Relaxed structures from a DFT study of cleavage through a sheet of interstitial H in the (0001) plane of Co (P63/mmc); 6.37 H per nm² or 1 per 3 primitive cells of the plane, neutral cell, cut between atomic planes 1.98 Å apart

They can include metastable forms, forms that only their symmetry keeps from distorting, and reference structures, such as a clean host or a free molecule. Many lattices were held, and may come from another functional. Learned potentials proposed many of the starting structures, and made any amorphous part.

A slab (24 Co atoms, net moment 39 μB), relaxed in PBEsol with the first 6 atoms held:
24
Lattice="3.686 -2.1281 0 3.686 2.1281 0 0 0 26.4" pbc="T T F"
Co 1.229 0.708 12.203
Co 3.687 0.708 12.203
Co 6.144 0.708 12.203
Co 3.687 -0.71 14.187
Co 2.458 1.418 14.187
Co 4.915 1.418 14.187
Co 3.687 -0.71 6.293
Co 2.458 1.418 6.293
Co 4.915 1.418 6.293
Co 1.229 0.708 8.222
Co 3.687 0.708 8.222
Co 6.144 0.708 8.222
Co 3.687 -0.71 10.235
Co 2.458 1.418 10.235
Co 4.915 1.418 10.235
Co 1.229 0.708 16.155
Co 3.687 0.708 16.155
Co 6.144 0.708 16.155
Co 3.687 -0.71 18.168
Co 2.458 1.418 18.168
Co 4.915 1.418 18.168
Co 1.229 0.708 20.097
Co 3.687 0.708 20.097
Co 6.144 0.708 20.097

A slab (24 Co and 1 H atoms, net moment 38.5 μB), relaxed in PBEsol with the first 6 atoms held:
25
Lattice="3.686 -2.1281 0 3.686 2.1281 0 0 0 26.4" pbc="T T F"
Co 1.228 0.709 12.203
Co 3.686 0.709 12.203
Co 6.143 0.709 12.203
Co 3.686 -0.71 14.188
Co 2.457 1.418 14.188
Co 4.914 1.418 14.188
Co 3.686 -0.71 6.301
Co 2.457 1.418 6.301
Co 4.914 1.418 6.301
Co 1.228 0.709 8.227
Co 3.685 0.709 8.227
Co 6.143 0.709 8.227
Co 3.686 -0.71 10.238
Co 2.457 1.418 10.235
Co 4.914 1.418 10.238
Co 1.23 0.71 16.153
Co 3.684 0.71 16.153
Co 6.143 0.707 16.153
Co 3.686 -0.71 18.155
Co 2.457 1.418 18.167
Co 4.914 1.418 18.155
Co 2.457 -1.418 20.095
Co 1.227 0.708 20.095
Co 3.687 0.708 20.095
H 2.457 1.418 21.079

A slab (24 Co and 1 H atoms, net moment 38.4 μB), relaxed in PBEsol with the first 6 atoms held:
25
Lattice="3.686 -2.1281 0 3.686 2.1281 0 0 0 26.4" pbc="T T F"
Co 1.228 0.709 12.203
Co 3.685 0.709 12.203
Co 6.143 0.709 12.203
Co 3.685 -0.71 14.188
Co 2.457 1.418 14.188
Co 4.914 1.418 14.188
Co 3.685 -0.71 6.29
Co 2.457 1.418 6.29
Co 4.914 1.418 6.29
Co 1.228 0.709 8.219
Co 3.685 0.709 8.219
Co 6.143 0.709 8.219
Co 3.685 -0.71 10.231
Co 2.457 1.418 10.231
Co 4.914 1.418 10.231
Co 1.227 0.709 16.164
Co 3.686 0.709 16.164
Co 6.143 0.708 16.164
Co 3.704 -0.721 18.162
Co 6.143 -0.688 18.162
Co 4.895 1.407 18.162
H 2.457 -0.001 19.214
Co 4.877 -1.398 20.153
Co 3.722 0.73 20.153
Co 6.143 0.667 20.153

A slab (24 Co and 1 H atoms, net moment 38.4 μB), relaxed in PBEsol with the first 6 atoms held:
25
Lattice="3.686 -2.1281 0 3.686 2.1281 0 0 0 26.4" pbc="T T F"
Co 1.228 0.709 12.203
Co 3.686 0.709 12.203
Co 6.143 0.709 12.203
Co 3.686 -0.71 14.188
Co 2.457 1.418 14.188
Co 4.914 1.418 14.188
Co 3.689 -0.711 6.294
Co 2.46 1.417 6.294
Co 4.918 1.416 6.293
Co 1.233 0.706 8.221
Co 3.69 0.707 8.221
Co 6.147 0.707 8.221
Co 3.685 -0.709 10.233
Co 6.142 -0.709 10.233
Co 4.913 1.419 10.234
Co 4.914 -1.418 16.156
Co 3.684 0.709 16.156
Co 6.142 0.71 16.156
Co 3.685 -0.71 18.165
Co 6.143 -0.709 18.165
Co 4.913 1.419 18.164
Co 4.916 -1.416 20.097
Co 3.684 0.706 20.097
Co 6.138 0.712 20.097
H 7.366 0.003 21.068

A periodic cell of the crystal with a sheet of the guest (Co24H, net moment 37.6 μB), relaxed in PBEsol:
{"group": "P31m", "cell": {"a": 4.256, "c": 15.962}, "sites": [["Co", "1a", 0, 0, 0.07], ["Co", "1a", 0, 0, 0.3133], ["Co", "1a", 0, 0, 0.5619], ["Co", "1a", 0, 0, 0.8116], ["Co", "2b", "1/3", "2/3", 0.0635], ["Co", "2b", "1/3", "2/3", 0.3141], ["Co", "2b", "1/3", "2/3", 0.5624], ["Co", "2b", "1/3", "2/3", 0.8104], ["Co", "3c", 0, 0.3327, 0.6866], ["Co", "3c", 0, 0.3332, 0.438], ["Co", "3c", 0, 0.3359, 0.1893], ["Co", "3c", 0, 0.3501, 0.9352], ["H", "1a", 0, 0, 0.9704]]}

A periodic cell of the crystal with a sheet of the guest (24 Co and 1 H atoms, net moment 37.7 μB), relaxed in PBEsol:
25
Lattice="3.686 -2.1281 0 3.686 2.1281 0 0 0 15.9275" pbc="T T T"
H 3.683 2.114 -0.001
Co 3.686 -0.703 1.021
Co 2.438 1.392 1.021
Co 4.935 1.391 1.022
Co 1.232 0.692 2.997
Co 3.689 0.692 2.997
Co 6.145 0.693 2.998
Co 3.686 -0.725 4.984
Co 2.457 1.403 4.984
Co 4.914 1.403 4.986
Co 1.229 0.694 6.968
Co 3.686 0.694 6.968
Co 6.144 0.693 6.968
Co 3.688 -0.726 8.953
Co 2.459 1.402 8.953
Co 4.916 1.402 8.952
Co 1.229 0.693 10.935
Co 3.687 0.693 10.935
Co 6.144 0.693 10.936
Co 3.687 -0.725 12.923
Co 2.458 1.402 12.923
Co 4.915 1.403 12.922
Co 1.248 0.705 14.9
Co 3.686 0.672 14.9
Co 6.124 0.705 14.896
